Relaxed structures: amorphous SiO2/HfO2 with an oxide layer of 75% Dy and 25% Ga

Each slab has the added oxide between SiO2 below and HfO2 above. Learned potentials melted, quenched and relaxed it. DFT then relaxed only its middle, for up to 12 steps.

A slab (Dy6Ga2Hf24O108Si24), relaxed in r2SCAN:
164
Lattice="10.5 0 0 0 10.5 0 0 0 29" pbc="T T F"
O 8.34 2.939 5.358
O 9.342 5.638 5.597
O 2.795 9.296 5.788
O 4.373 0.968 5.946
O 0.24 7.899 5.921
O 0.444 3.66 5.956
Si 9.357 4.074 6.044
O 2.63 5.498 6.062
O 7.881 7.636 6.318
O 5.598 9.187 6.368
O 5.832 3.13 6.486
Si 9.432 7.019 6.465
Si 4.148 9.952 6.493
O 2.979 3.093 6.563
Si 1.805 4.212 6.688
O 5.072 6.774 6.655
Si 1.552 8.604 6.661
Si 4.413 2.364 6.794
Si 7.42 2.819 6.766
Si 6.339 7.835 6.932
Si 3.541 6.37 7.11
O 8.438 3.956 7.442
O 2.469 7.542 7.525
O 0.802 9.751 7.524
O 7.462 1.465 7.699
O 9.897 6.681 8.005
O 1.189 4.68 8.144
O 3.784 10.035 8.086
O 4.423 2.023 8.382
O 3.766 5.393 8.385
O 6.7 7.83 8.51
Si 0.62 0.262 8.764
O 9.77 1.144 8.75
O 1.883 1.278 8.764
Si 3.447 0.871 8.947
Si 0.252 5.694 9.005
Si 8.202 1.289 9.154
O 7.551 10.454 9.704
O 7.983 2.635 9.99
O 9.905 4.574 9.973
Si 4.017 5.649 10.011
Si 6.641 7.284 10.01
O 0.964 6.653 10.05
O 5.569 6.123 10.187
O 0.785 9.967 10.163
O 3.99 0.456 10.404
O 8.008 6.679 10.579
O 3.602 4.363 10.836
O 3.332 6.976 10.753
Si 8.955 3.604 10.865
O 6.374 8.643 11.027
Si 7.662 9.743 11.125
O 8.991 8.845 11.219
Si 1.813 6.919 11.403
O 9.727 2.46 11.819
Si 1.075 9.896 11.75
O 7.987 4.409 11.872
Si 8.734 7.365 11.888
Si 3.857 0.588 11.997
O 1.532 8.378 12.077
O 7.798 0.441 12.228
O 2.28 0.347 12.276
O 10.01 6.594 12.354
O 4.181 2.067 12.513
O 10.363 0.01 12.605
O 1.88 5.785 12.569
Si 9.239 1.156 12.728
Dy 2.785 3.748 12.701
O 4.855 10.177 12.914
O 7.689 7.689 13.118
Dy 5.444 8.071 13.209
Si 7.401 4.467 13.374
O 6.21 5.683 13.487
O 6.774 3.107 13.865
Dy 0.328 5.896 14.214
O 9.062 1.519 14.255
O 8.599 5.095 14.328
Dy 5.381 1.618 14.362
O 4.132 3.846 14.501
O 3.875 6.894 14.565
O 1.45 4.025 14.714
Ga 4.946 5.401 14.86
Hf 7.688 6.796 15.131
O 9.553 7.588 15.078
O 6.2 8.156 15.221
O 3.353 1.617 15.392
O 3.127 9.296 15.452
O 1.513 7.252 15.798
Si 3.071 7.716 15.776
O 0.321 10.266 15.8
Hf 8.921 0.833 16.097
O 6.785 0.88 16.115
Hf 2.763 3.45 16.054
O 6.303 5.332 16.069
Hf 2.134 0.27 16.372
Hf 10.306 8.226 16.724
O 9.434 2.286 17.13
O 7.965 7.169 17.104
O 3.772 4.781 17.187
O 3.827 7.437 17.192
O 8.98 9.656 17.41
Dy 5.922 8.261 17.485
O 2.205 2.263 17.643
Ga 5.917 0.992 17.782
Hf 5.862 4.49 17.849
O 10.241 6.499 17.799
O 5.036 2.596 17.897
O 4.716 10.1 17.86
O 1.818 9.84 18.055
O 7.657 4.525 18.593
O 5.811 6.338 18.584
O 7.326 0.955 18.955
Hf 8.187 6.551 19.05
Hf 3.734 6.319 19.057
Dy 8.966 2.804 19.158
Hf 3.334 2.915 19.239
O 2.157 4.827 19.274
O 2.138 7.601 19.298
O 7.257 8.355 19.294
Hf 3.307 9.639 19.343
Hf 8.556 9.913 19.396
Hf 0.738 6.216 19.482
O 4.637 4.444 19.752
O 9.743 7.914 19.833
O 4.519 8.114 19.834
O 9.839 0.914 19.885
O 3.908 1.071 19.852
O 9.837 4.764 19.881
O 3.202 2.806 21.481
O 8.453 2.805 21.471
O 3.203 6.304 21.483
O 8.454 6.305 21.471
O 3.202 9.807 21.482
O 8.453 9.806 21.472
O 0.48 2.802 21.672
O 5.728 2.801 21.677
O 0.481 6.303 21.67
O 5.728 6.3 21.675
O 0.479 9.801 21.673
O 5.728 9.801 21.677
Hf 4.615 1.052 21.969
Hf 9.867 1.052 21.957
Hf 4.615 4.551 21.968
Hf 9.867 4.552 21.956
Hf 4.616 8.051 21.967
Hf 9.867 8.051 21.956
Hf 1.95 2.801 23.064
Hf 7.204 2.8 23.058
Hf 1.949 6.301 23.064
Hf 7.204 6.3 23.058
Hf 1.95 9.8 23.064
Hf 7.204 9.8 23.059
O 3.244 1.054 23.441
O 8.497 1.054 23.429
O 3.244 4.551 23.44
O 8.496 4.553 23.427
O 3.244 8.053 23.438
O 8.496 8.053 23.426
O 0.803 1.051 23.485
O 6.057 1.05 23.49
O 0.803 4.552 23.486
O 6.057 4.551 23.489
O 0.802 8.05 23.486
O 6.056 8.05 23.489

A slab (Dy6Ga2Hf24O108Si24), relaxed in r2SCAN:
164
Lattice="10.5 0 0 0 10.5 0 0 0 29" pbc="T T F"
O 6.88 1.986 5.272
O 9.453 3.037 5.261
O 0.9 5.006 5.365
O 8.8 5.603 5.486
O 7.811 8.13 5.507
O 8.746 0.333 5.645
O 3.539 5.602 5.663
Si 8.409 1.913 5.848
O 6.226 5.941 5.765
O 4.389 0.881 5.924
Si 9.922 4.499 5.881
O 1.839 7.519 5.876
O 4.967 3.49 5.971
Si 2.026 5.938 6.129
Si 7.684 6.596 6.108
Si 5.539 1.998 6.194
O 10.185 8.838 6.194
O 2.057 10.131 6.176
Si 4.941 5.082 6.281
Si 8.664 9.329 6.255
Si 1.22 8.806 6.618
Si 3.386 0.126 6.965
O 8.416 2.32 7.419
O 10.035 4.465 7.51
O 5.978 1.661 7.74
O 1.813 5.718 7.73
O 7.998 6.759 7.723
O 3.985 9.291 7.651
O 8.048 9.364 7.775
O 4.933 5.23 7.885
O 3.024 1.074 8.209
O 1.264 8.725 8.24
O 1.68 3.224 8.307
Si 0.859 4.606 8.424
O 5.887 7.891 8.434
Si 7.259 2.281 8.534
Si 7.469 8.053 8.575
Si 4.512 8.521 8.953
Si 2.747 2.344 9.132
O 6.75 3.708 9.066
Si 5.242 4.375 9.263
O 4.157 3.104 9.405
Si 0.519 8.956 9.628
O 9.964 10.18 9.607
O 7.811 1.379 9.746
O 3.522 7.56 9.77
O 0.545 4.964 9.935
O 10.355 7.528 10.028
O 4.921 9.704 10.056
O 7.764 8.199 10.154
Si 9.036 0.654 10.512
O 2.146 1.956 10.588
O 1.708 9.272 10.661
O 5.244 4.88 10.77
Si 0.425 6.26 10.878
O 9.98 1.801 11.145
Si 2.71 8.074 11.118
O 1.854 6.745 11.517
Si 0.999 2.03 11.749
Si 7.764 8.743 11.695
Si 4.952 9.75 11.685
O 8.335 10.308 11.697
Dy 5.149 3.043 12.054
O 9.927 5.854 12.056
O 3.714 8.781 12.171
O 5.117 0.749 12.286
O 6.264 8.981 12.274
O 0.856 3.481 12.398
O 8.561 7.918 12.742
O 1.376 0.898 12.842
O 7.117 2.81 13.007
Dy 9.002 4.065 13.053
O 0.842 8.767 13.197
O 3.818 3.199 13.71
Hf 10.232 7.2 13.699
Si 0.869 10.228 13.863
Dy 6.844 0.767 13.995
O 1.065 5.961 14.337
O 9.86 0.064 14.363
Dy 1.637 3.995 14.377
O 8.788 5.721 14.639
O 10.028 3.206 14.663
O 1.828 10.136 15.176
O 7.163 9.424 15.367
O 5.507 1.499 15.516
Hf 4.136 2.917 15.65
O 9.565 7.914 15.612
O 3.548 4.869 15.678
O 8.183 1.261 16.009
O 4.413 8.65 16.015
O 2.274 2.423 16.079
Ga 9.021 2.938 16.107
Si 8.913 6.45 16.093
Hf 9.097 9.898 16.101
O 7.43 3.768 16.517
Hf 2.677 9.162 16.658
O 7.409 6.702 16.756
O 1.869 7.352 16.795
Hf 6.234 8.539 16.843
Ga 3.222 6.121 16.859
O 9.817 5.854 17.254
O 0.036 0.005 17.479
O 10.203 2.932 17.52
Dy 6.601 1.589 17.611
O 5.095 3.431 17.594
O 5.063 6.635 17.58
Hf 1.339 1.688 17.759
Hf 6.58 5.018 17.782
O 2.881 0.308 17.92
O 8.156 9.361 17.897
O 5.601 10.163 17.883
O 2.78 5.629 18.673
Dy 0.627 6.652 18.767
O 3.068 8.484 18.85
O 2.345 2.849 18.948
O 8.212 1.507 19.095
O 7.809 4.433 19.117
Hf 4.251 10.14 19.328
Hf 9.454 10.265 19.27
Hf 9.392 3.289 19.387
Hf 4.089 3.377 19.4
Hf 4.191 6.896 19.438
O 5.063 1.595 19.7
O 0.215 1.437 19.752
O 5.278 5.071 19.764
O 0.047 8.597 19.764
O 0.146 4.836 19.856
O 5.419 8.491 19.87
O 4.145 3.255 21.476
O 9.394 3.25 21.467
O 4.145 6.755 21.475
O 9.393 6.754 21.468
O 4.146 10.258 21.475
O 9.395 10.255 21.472
O 1.425 3.257 21.663
O 6.674 3.258 21.669
O 1.424 6.755 21.667
O 6.674 6.759 21.675
O 1.426 10.254 21.666
O 6.675 10.26 21.67
Hf 0.31 1.505 21.948
Hf 0.312 5.004 21.95
Hf 5.56 1.508 21.959
Hf 5.562 5.007 21.96
Hf 0.312 8.505 21.951
Hf 5.563 8.509 21.958
Hf 2.896 3.255 23.058
Hf 8.15 3.255 23.056
Hf 2.898 6.754 23.059
Hf 8.152 6.755 23.059
Hf 2.898 10.255 23.058
Hf 8.149 10.257 23.058
O 4.196 1.505 23.435
O 9.448 1.506 23.428
O 4.196 5.006 23.434
O 9.448 5.003 23.424
O 4.196 8.505 23.431
O 9.448 8.5 23.427
O 1.753 1.508 23.474
O 7.005 1.508 23.483
O 1.753 5.005 23.48
O 7.006 5.006 23.485
O 1.754 8.506 23.481
O 7.006 8.511 23.485

A slab (Dy6Ga2Hf24O108Si24), relaxed in r2SCAN:
164
Lattice="10.5 0 0 0 10.5 0 0 0 30" pbc="T T F"
O 8.882 0.385 5.427
O 0.942 1.291 5.521
O 0.524 9.231 5.65
O 6.196 0.616 5.739
O 3.593 0.827 5.654
O 0.556 6.672 5.881
Si 10.387 0.167 6.007
O 7.774 2.646 6.22
O 2.601 3.229 6.162
Si 7.65 1.052 6.273
Si 2.325 1.642 6.263
O 9.667 4.363 6.378
O 2.803 8.039 6.386
Si 1.197 8.036 6.502
Si 4.857 0.524 6.638
O 7.023 5.058 6.643
O 5.389 7.23 6.569
Si 0.125 5.529 6.948
Si 8.195 3.984 6.999
O 4.294 5.002 6.974
Si 5.708 5.776 7.231
Si 4.173 8.086 7.247
O 4.696 9.592 7.339
Si 2.924 4.26 7.378
O 10.269 0.291 7.617
O 1.544 5.079 7.608
O 7.701 0.554 7.825
O 2.305 1.253 7.866
O 4.858 1.587 7.896
O 9.619 6.216 8.042
O 0.794 8.129 8.1
O 8.791 8.791 8.522
Si 8.999 10.402 8.527
O 8.339 3.732 8.596
O 3.883 7.493 8.741
Si 3.509 1.893 8.773
O 3.242 3.494 8.783
O 5.988 5.991 8.818
Si 9.894 7.629 8.778
O 0.416 2.997 9.703
Si 4.95 6.836 9.764
Si 9.373 3.601 9.902
O 9.299 0.265 10.037
O 2.893 1.602 10.274
O 10.032 7.492 10.375
O 9.448 5.009 10.629
O 5.578 8.108 10.565
Si 1.59 2.494 10.819
O 4.299 5.81 10.824
O 8.761 2.557 11.036
Si 9.543 1.159 11.316
Si 9.99 6.293 11.461
O 0.626 1.395 11.691
O 2.026 3.614 11.842
O 0.891 6.079 12.177
Si 5.661 8.244 12.179
Si 4.827 5.466 12.331
O 5.477 4.015 12.443
O 6.93 9.178 12.537
O 9.114 0.293 12.628
O 8.89 6.56 12.632
O 5.852 6.707 12.691
O 6.755 1.326 12.862
O 4.31 8.846 12.877
Si 7.578 0.002 13.219
Ga 6.685 3.062 13.393
O 3.571 5.598 13.382
Hf 1.583 4.743 13.503
O 7.799 4.433 13.993
Si 8.797 5.754 14.041
O 2.729 0.205 14.211
Dy 0.559 1.026 14.183
O 1.177 2.975 14.337
Si 3.755 9.444 14.309
O 10.223 5.115 14.491
O 7.789 10.107 14.769
O 9.079 1.834 15.054
Ga 3.701 6.454 15.127
O 6.122 2.709 15.172
O 8.129 6.652 15.198
O 3.029 8.213 15.16
O 5.03 10.001 15.155
O 5.469 6.598 15.414
O 2.269 5.299 15.491
Dy 4.056 1.628 15.675
Dy 6.782 8.342 15.81
Dy 6.723 4.908 15.997
Hf 7.428 1.203 16.179
Dy 10.076 3.374 16.187
O 1.107 1.401 16.331
O 3.645 3.262 17.076
O 3.26 0.142 17.231
O 8.436 4.483 17.238
O 6.838 10.043 17.209
O 3.806 6.379 17.328
O 5.632 1.695 17.42
Hf 2.417 4.835 17.498
Dy 2.591 8.26 17.546
Si 1.72 0.625 17.572
O 8.555 1.743 17.665
O 6.988 7.462 17.884
O 0.929 9.715 17.863
O 0.854 3.683 18.004
O 1.295 6.516 18.068
O 5.979 4.776 18.183
O 4.558 8.561 18.497
Hf 5.259 10.425 18.481
Hf 5.253 6.675 18.735
Hf 4.793 3.071 18.854
O 1.631 1.291 19.044
O 9.073 9.874 19.116
Hf 7.93 4.698 19.189
O 3.421 4.585 19.341
O 9.275 6.269 19.334
O 4.179 1.293 19.55
Hf 8.336 1.257 19.618
Hf 8.275 8.054 19.561
O 9.192 3.256 19.711
O 2.151 8.331 19.828
Hf 0.625 2.934 19.904
O 6.664 2.896 19.856
Hf 0.542 9.922 19.939
O 6.665 10.251 19.926
Hf 0.736 6.64 19.954
O 6.836 6.453 20.057
O 10.171 1.163 20.53
O 1.088 4.779 20.589
O 10.159 8.231 20.553
O 4.39 6.615 20.792
O 4.373 3.111 21.151
O 4.349 9.966 21.194
Hf 3.163 4.761 21.5
O 7.737 8.327 21.544
O 7.739 1.286 21.647
O 1.966 2.802 21.616
O 7.8 4.71 21.573
Hf 3.501 1.259 21.688
O 2.008 6.63 21.746
Hf 3.333 8.3 21.656
O 1.867 10.116 21.655
Hf 6.294 3.027 21.969
Hf 6.293 6.53 21.969
Hf 6.293 10.028 21.972
O 5.403 1.278 22.594
O 9.879 3.018 22.625
O 5.405 4.778 22.587
O 9.878 6.524 22.628
O 5.403 8.278 22.596
O 9.877 10.022 22.637
Hf 8.815 1.276 23.342
Hf 8.817 4.776 23.329
Hf 8.815 8.276 23.337
O 2.456 1.274 23.515
O 2.458 4.778 23.514
O 2.46 8.276 23.525
Hf 1.129 3.023 23.562
Hf 1.13 6.525 23.564
Hf 1.13 10.022 23.567
O 7.601 3.026 23.688
O 7.599 6.52 23.684
O 7.599 10.022 23.695
O 0.09 1.276 24.411
O 0.09 4.771 24.402
O 0.089 8.271 24.409

A slab (Dy6Ga2Hf24O108Si24), relaxed in r2SCAN:
164
Lattice="10.5 0 0 0 10.5 0 0 0 29" pbc="T T F"
O 8.595 2.858 5.16
O 0.786 3.398 5.336
O 10.207 0.818 5.424
O 5.875 2.416 5.481
O 2.65 5.409 5.498
O 3.262 2.797 5.634
O 3.583 8.041 5.708
O 1.741 9.798 5.7
Si 10.053 2.413 5.762
O 4.184 0.282 5.92
Si 2.167 3.931 6.039
Si 7.246 3.088 6.061
O 9.866 8.601 6.118
Si 4.482 1.883 6.165
Si 0.245 10.005 6.234
O 7.181 4.684 6.343
O 5.073 6.066 6.272
Si 3.532 6.531 6.312
O 7.477 7.368 6.309
Si 3.209 9.513 6.295
Si 6.567 6.095 6.846
Si 8.673 8.107 7.142
O 10.048 2.59 7.372
O 7.49 2.323 7.47
O 2.063 4.099 7.673
O 4.572 2.184 7.754
O 2.935 6.519 7.832
O 0.291 10.341 7.824
O 3.147 9.309 7.898
O 8.343 9.506 7.937
Si 8.811 2.454 8.392
O 8.938 7.068 8.411
O 6.499 6.269 8.467
Si 2.335 5.307 8.744
Si 9.527 10.202 8.834
O 8.978 3.851 9.153
O 0.763 5.507 9.247
O 9.026 1.162 9.345
Si 4.498 1.938 9.363
Si 3.735 9.593 9.371
O 4.773 0.319 9.485
Si 7.744 6.656 9.486
O 3.036 2.324 9.871
O 4.514 8.27 9.91
Si 9.95 4.87 9.965
O 3.281 5.034 9.992
O 5.737 2.692 10.186
O 9.857 9.311 10.173
O 2.47 9.867 10.324
O 8.777 5.885 10.464
O 6.889 7.443 10.654
Si 5.324 7.688 11.153
O 10.463 4.147 11.312
Dy 1.626 2.607 11.445
Si 3.209 5.387 11.573
Si 6.452 2.85 11.661
O 8.067 3.037 11.772
O 1.855 6.224 11.815
O 4.468 6.418 11.807
Si 10.099 9.277 11.81
Si 2.416 10.163 11.923
O 0.784 10.347 12.109
O 2.996 1.105 12.321
O 3.079 3.998 12.417
O 10.489 7.845 12.536
O 5.612 8.51 12.512
O 8.714 9.723 12.527
O 6.153 1.531 12.592
O 5.743 4.018 12.576
O 3.052 8.974 12.713
Ga 9.275 4.46 12.825
O 7.917 5.755 13.008
O 0.144 2.301 13.22
Si 1.032 6.652 13.169
Dy 7.596 7.837 13.238
Dy 8.407 1.4 13.358
Dy 4.311 2.4 13.594
O 0.073 5.498 13.776
Hf 4.071 7.822 13.97
O 2.219 7.005 14.229
Hf 6.599 4.835 14.329
O 8.48 3.624 14.425
O 5.69 6.595 14.365
Si 0.628 1.748 14.675
O 2.245 1.596 14.902
O 10.062 0.521 14.984
O 5.578 3.296 15.119
O 7.497 1.118 15.273
O 8.03 8.464 15.367
O 4.512 9.093 15.353
O 0.358 2.873 15.867
O 8.012 5.828 15.914
Hf 9.396 4.214 16.242
Hf 8.492 10.308 16.297
Si 7.879 7.315 16.564
Dy 6.268 2.222 16.953
Dy 2.275 2.129 17.123
Hf 4.963 9.238 17.224
O 8.105 3.304 17.342
O 6.469 7.627 17.301
O 6.638 10.41 17.325
O 4.234 2.599 17.47
O 9.117 7.671 17.535
O 5.296 4.909 17.617
O 3.546 0.097 17.706
O 9.659 0.332 17.795
O 10.216 4.331 18.093
O 4.085 7.599 18.096
Ga 5.652 6.402 18.544
O 2.375 4.008 18.662
Hf 4.404 3.854 19.073
O 1.469 1.653 19.193
O 7.519 5.91 19.161
O 1.006 6.929 19.183
O 6.395 3.098 19.266
Hf 8.094 3.974 19.402
Hf 9.533 7.175 19.416
Hf 10.412 0.295 19.554
Hf 2.79 7.639 19.639
O 1.609 9.544 19.597
Hf 3.186 0.384 19.681
Hf 0.737 3.795 19.69
O 4.335 5.848 20.009
O 9.664 2.352 20.066
O 9.527 9.05 20.126
O 4.178 9.191 20.149
O 4.116 2.081 20.178
O 9.763 5.3 20.252
O 2.924 0.383 21.782
O 8.175 0.389 21.776
O 2.921 3.887 21.78
O 8.169 3.889 21.777
O 2.923 7.387 21.783
O 8.172 7.38 21.78
O 0.2 0.382 21.978
O 5.452 0.383 21.969
O 0.198 3.883 21.982
O 5.448 3.883 21.97
O 0.2 7.377 21.981
O 5.449 7.384 21.971
Hf 4.334 2.132 22.261
Hf 9.585 2.132 22.264
Hf 4.333 5.633 22.26
Hf 9.584 5.63 22.27
Hf 4.333 9.134 22.264
Hf 9.587 9.13 22.263
Hf 1.671 0.381 23.367
Hf 6.921 0.383 23.359
Hf 1.672 3.881 23.368
Hf 6.918 3.882 23.361
Hf 1.671 7.379 23.37
Hf 6.919 7.382 23.362
O 2.964 2.132 23.733
O 8.212 2.135 23.732
O 2.967 5.633 23.736
O 8.213 5.632 23.741
O 2.965 9.135 23.739
O 8.213 9.136 23.73
O 0.523 2.131 23.794
O 5.771 2.133 23.787
O 0.524 5.63 23.8
O 5.772 5.633 23.785
O 0.522 9.129 23.793
O 5.772 9.133 23.788

A slab (Dy6Ga2Hf24O108Si24), relaxed in r2SCAN:
164
Lattice="10.5 0 0 0 10.5 0 0 0 29" pbc="T T F"
O 2.804 2.815 5.24
O 8.186 3.61 5.221
O 5.684 2.677 5.388
O 4.209 0.537 5.451
O 9.304 6.249 5.478
O 7.726 0.898 5.605
O 0.268 4.088 5.561
O 0.856 7.983 5.663
Si 4.201 2.12 5.813
Si 7.235 2.443 5.896
Si 9.264 4.665 5.895
O 8.827 8.846 5.904
O 6.186 9.282 5.884
O 3.549 8.567 5.971
Si 1.425 3.113 6.132
Si 9.853 7.605 6.214
Si 4.667 9.713 6.272
Si 7.643 9.903 6.297
O 0.707 1.694 6.526
Si 2.077 8.446 6.646
O 1.689 9.894 7.251
O 4.124 2.274 7.419
O 8.797 4.752 7.449
O 7.365 2.613 7.518
O 1.978 3.761 7.517
Si 0.971 0.713 7.808
O 10.065 7.369 7.84
O 2.145 7.383 7.879
O 4.688 10.034 7.86
O 7.71 10.076 7.907
Si 2.926 2.761 8.386
Si 7.881 3.848 8.436
O 10.11 0.345 8.571
O 1.993 1.491 8.816
Si 0.854 7.152 8.844
O 6.623 4.617 9.075
Si 8.689 10.338 9.159
Si 4.707 10.146 9.469
O 8.864 3.413 9.638
O 3.591 3.597 9.561
O 1.018 5.731 9.624
O 5.026 1.142 10.049
O 0.655 8.232 10.042
O 8.564 8.925 9.962
O 3.248 9.773 10.068
O 6.842 6.939 10.185
O 5.886 9.255 10.152
O 8.138 0.895 10.256
Si 6.528 5.414 10.486
Si 7.17 8.428 10.648
Si 3.917 4.043 11.067
O 5.046 5.21 11.08
Si 8.916 3.838 11.197
Si 1.132 5.249 11.179
O 10.402 4.305 11.55
O 7.73 4.91 11.464
O 2.513 4.587 11.633
Si 0.815 8.087 11.629
Si 2.717 10.136 11.602
Si 5.004 1.331 11.683
Si 8.02 1.192 11.848
O 1.482 0.577 11.869
O 4.468 2.825 11.947
O 0.957 6.541 12.137
O 2.284 8.594 12.076
O 8.681 2.609 12.186
O 4.108 0.143 12.324
O 6.482 1.175 12.294
O 7.464 8.498 12.254
O 10.136 8.531 12.618
O 8.862 0.186 12.765
Si 8.698 9.119 13.133
Dy 1.054 1.042 14.11
O 3.041 1.927 14.4
Dy 1.919 7.537 14.355
O 2.091 9.735 14.378
O 3.163 5.805 14.688
O 8.552 8.934 14.71
O 9.557 1.307 15.481
Dy 2.96 3.615 15.672
Dy 3.475 0.005 15.761
O 0.468 7.547 15.879
Ga 8.416 10.328 16.033
O 0.79 4.071 16.124
O 4.94 4.505 16.074
Hf 4.482 6.433 16.135
O 3.207 8.106 16.118
Ga 9.681 3.06 16.22
O 8.453 4.441 16.216
O 6.404 7.184 16.195
O 1.679 1.099 16.275
Dy 8.901 6.762 16.321
O 6.91 0.751 16.402
O 8.35 8.953 17.446
Dy 6.514 4.417 17.545
O 2.612 5.929 17.617
Hf 1.648 7.992 17.586
O 2.802 9.897 17.811
O 5.025 2.483 17.912
O 10.314 2.567 17.999
O 2.45 2.914 17.967
O 0.016 6.344 18.058
O 5.14 6.318 18.122
O 0.334 9.605 18.06
O 5.466 9.663 18.123
Hf 1.38 0.934 18.225
Hf 1.142 4.507 18.232
O 7.829 6.13 18.24
Hf 6.413 1.093 18.295
Hf 6.537 7.894 18.324
O 7.524 2.904 18.681
O 8.079 0.615 19.388
O 2.725 7.912 19.392
Hf 3.833 2.78 19.544
Hf 9.338 9.531 19.454
Hf 3.945 9.689 19.547
Hf 9.146 2.428 19.639
Hf 3.773 6.134 19.6
O 2.75 0.979 19.732
Hf 9.252 6.376 19.651
O 2.488 4.542 19.832
O 7.952 8.048 19.81
O 10.145 4.409 19.892
O 0.012 0.881 20.013
O 5.122 4.418 19.997
O 5.241 0.932 20.056
O 5.214 7.935 20.051
O 10.486 7.907 20.113
O 4.029 2.663 21.698
O 9.28 2.671 21.701
O 4.034 6.169 21.697
O 9.282 6.167 21.703
O 4.032 9.674 21.702
O 9.283 9.668 21.702
O 1.307 2.668 21.898
O 6.558 2.666 21.895
O 1.31 6.167 21.892
O 6.56 6.169 21.899
O 1.309 9.667 21.9
O 6.562 9.668 21.893
Hf 0.195 0.917 22.186
Hf 5.443 0.916 22.186
Hf 0.194 4.418 22.186
Hf 5.447 4.417 22.181
Hf 0.196 7.917 22.186
Hf 5.448 7.919 22.183
Hf 2.781 2.666 23.285
Hf 8.028 2.666 23.286
Hf 2.782 6.166 23.281
Hf 8.032 6.167 23.289
Hf 2.782 9.667 23.287
Hf 8.031 9.667 23.285
O 1.633 0.918 23.713
O 4.074 0.919 23.661
O 6.882 0.917 23.712
O 9.323 0.92 23.657
O 1.635 4.42 23.711
O 4.076 4.416 23.651
O 6.883 4.417 23.71
O 9.325 4.419 23.661
O 1.635 7.914 23.712
O 4.076 7.919 23.653
O 6.884 7.921 23.714
O 9.326 7.917 23.659

A slab (Dy6Ga2Hf24O108Si24), relaxed in r2SCAN:
164
Lattice="10.5 0 0 0 10.5 0 0 0 29" pbc="T T F"
O 7.322 1.73 5.472
O 6.641 9.567 5.552
O 9.236 10.458 5.581
O 7.495 7.1 5.738
O 0.609 8.67 5.697
O 7.77 4.581 5.79
O 1.306 0.767 5.941
Si 7.697 0.242 6.025
O 10.034 6.24 6.004
O 4.83 7.526 6.14
O 2.22 6.694 6.198
Si 0.179 10.134 6.236
Si 6.352 8.117 6.284
O 3.028 2.708 6.411
Si 7.357 3.101 6.379
Si 8.454 5.959 6.38
O 4.219 4.967 6.5
Si 0.727 7.261 6.498
Si 3.73 6.478 6.764
O 5.844 3.1 6.996
Si 1.938 1.7 7.113
Si 4.263 3.494 7.167
O 8.655 2.882 7.307
O 7.672 0.173 7.659
O 0.671 2.4 7.914
O 6.643 8.289 7.867
O 0.143 10.117 7.866
O 8.443 6.073 8.014
O 0.541 7.594 8.098
O 2.887 0.908 8.199
O 3.634 6.554 8.362
Si 9.725 2.888 8.495
Si 7.491 9.409 8.668
O 3.903 3.24 8.759
Si 0.024 8.908 8.946
O 10.012 4.357 9.13
O 8.942 8.832 9.214
Si 8.825 5.382 9.388
Si 3.235 1.871 9.518
O 9.08 1.954 9.662
O 5.565 5.688 9.685
Si 4.176 6.462 9.842
O 7.68 4.322 9.87
O 6.783 9.672 10.063
O 4.57 1.054 10.17
O 0.902 9.132 10.307
O 9.119 6.52 10.497
O 2.207 2.152 10.643
Si 6.323 4.667 10.64
O 4.556 7.876 10.583
O 3.179 5.696 10.917
O 5.413 3.405 10.973
Si 8.513 1.664 11.1
Si 5.383 1.842 11.257
O 6.934 1.371 11.426
O 9.169 0.3 11.65
Si 1.17 8.951 11.901
O 6.7 5.286 12.048
Dy 7.472 9.369 11.999
Si 9.414 6.724 12.074
Si 4.26 8.143 12.141
O 8.895 2.764 12.268
O 2.679 8.402 12.266
O 0.092 7.802 12.35
Si 3.203 5.562 12.527
O 9.895 5.274 12.567
O 4.759 1.744 12.804
O 8.101 7.319 12.845
O 5.265 9.193 12.872
O 4.439 6.67 12.969
O 1.113 10.115 13.004
O 3.541 4.06 13.089
Si 9.462 3.93 13.286
O 1.906 5.881 13.386
Dy 10.085 0.929 13.523
Si 4.503 3.006 13.841
O 0.204 3.108 13.909
Dy 6.573 5.985 13.888
O 8.492 9.863 14.035
O 8.27 4.376 14.321
O 5.75 3.882 14.391
Dy 4.41 0.132 14.574
O 6.289 1.355 14.9
O 3.627 2.257 15.02
Dy 1.833 4.097 14.995
Dy 1.952 7.245 15.137
Ga 7.253 3.015 15.206
Ga 7.686 0.286 15.299
O 8.851 1.777 15.385
O 3.506 8.883 15.389
O 3.399 5.615 15.505
O 0.376 5.581 15.702
O 7.725 3.601 16.9
O 5.084 0.203 17.017
O 8.064 7.205 17.018
O 2.603 0.31 17.147
O 2.513 3.637 17.102
O 7.752 10.409 17.069
Hf 9.474 5.61 17.17
O 5.199 7.177 17.231
O 0.065 7.532 17.18
O 10.283 0.181 17.273
O 10.297 3.611 17.307
O 5.059 3.711 17.277
O 2.653 7.257 17.265
Hf 3.793 1.993 17.499
Hf 9.143 1.968 17.497
Hf 3.871 5.481 17.455
Hf 3.809 8.982 17.454
Hf 9.123 8.924 17.674
Hf 6.397 0.142 18.689
Hf 1.267 0.256 18.721
Hf 1.253 3.717 18.746
Hf 6.526 3.731 18.669
O 7.731 5.368 18.723
Hf 6.607 7.081 18.669
O 7.623 1.891 18.817
Hf 1.317 7.257 18.787
O 2.428 5.433 18.941
O 2.416 2.007 19.009
O 10.407 5.574 19.015
O 7.645 8.887 19.029
O 2.395 9.035 18.964
O 5.096 1.85 19.119
O 5.105 9.033 19.124
O 10.389 1.936 19.194
O 5.211 5.454 19.182
O 10.382 8.968 19.252
O 1.033 0.206 20.85
O 6.282 0.206 20.84
O 1.031 3.704 20.846
O 6.28 3.709 20.84
O 1.033 7.21 20.845
O 6.281 7.206 20.838
O 3.754 0.21 21.032
O 9.007 0.207 21.04
O 3.75 3.707 21.031
O 9.005 3.708 21.039
O 3.755 7.208 21.039
O 9.004 7.21 21.034
Hf 4.87 1.959 21.319
Hf 10.122 1.958 21.331
Hf 4.868 5.457 21.321
Hf 10.118 5.46 21.325
Hf 4.871 8.959 21.319
Hf 10.123 8.957 21.33
Hf 2.289 0.207 22.431
Hf 7.534 0.206 22.426
Hf 2.284 3.706 22.429
Hf 7.532 3.707 22.426
Hf 2.284 7.207 22.43
Hf 7.531 7.207 22.424
O 0.99 1.958 22.807
O 3.434 1.957 22.848
O 6.238 1.96 22.793
O 0.987 5.461 22.798
O 3.429 5.453 22.85
O 6.234 5.458 22.796
O 8.677 5.46 22.849
O 0.992 8.956 22.805
O 3.435 8.96 22.849
O 6.239 8.958 22.794
O 8.679 1.957 22.852
O 8.68 8.955 22.852
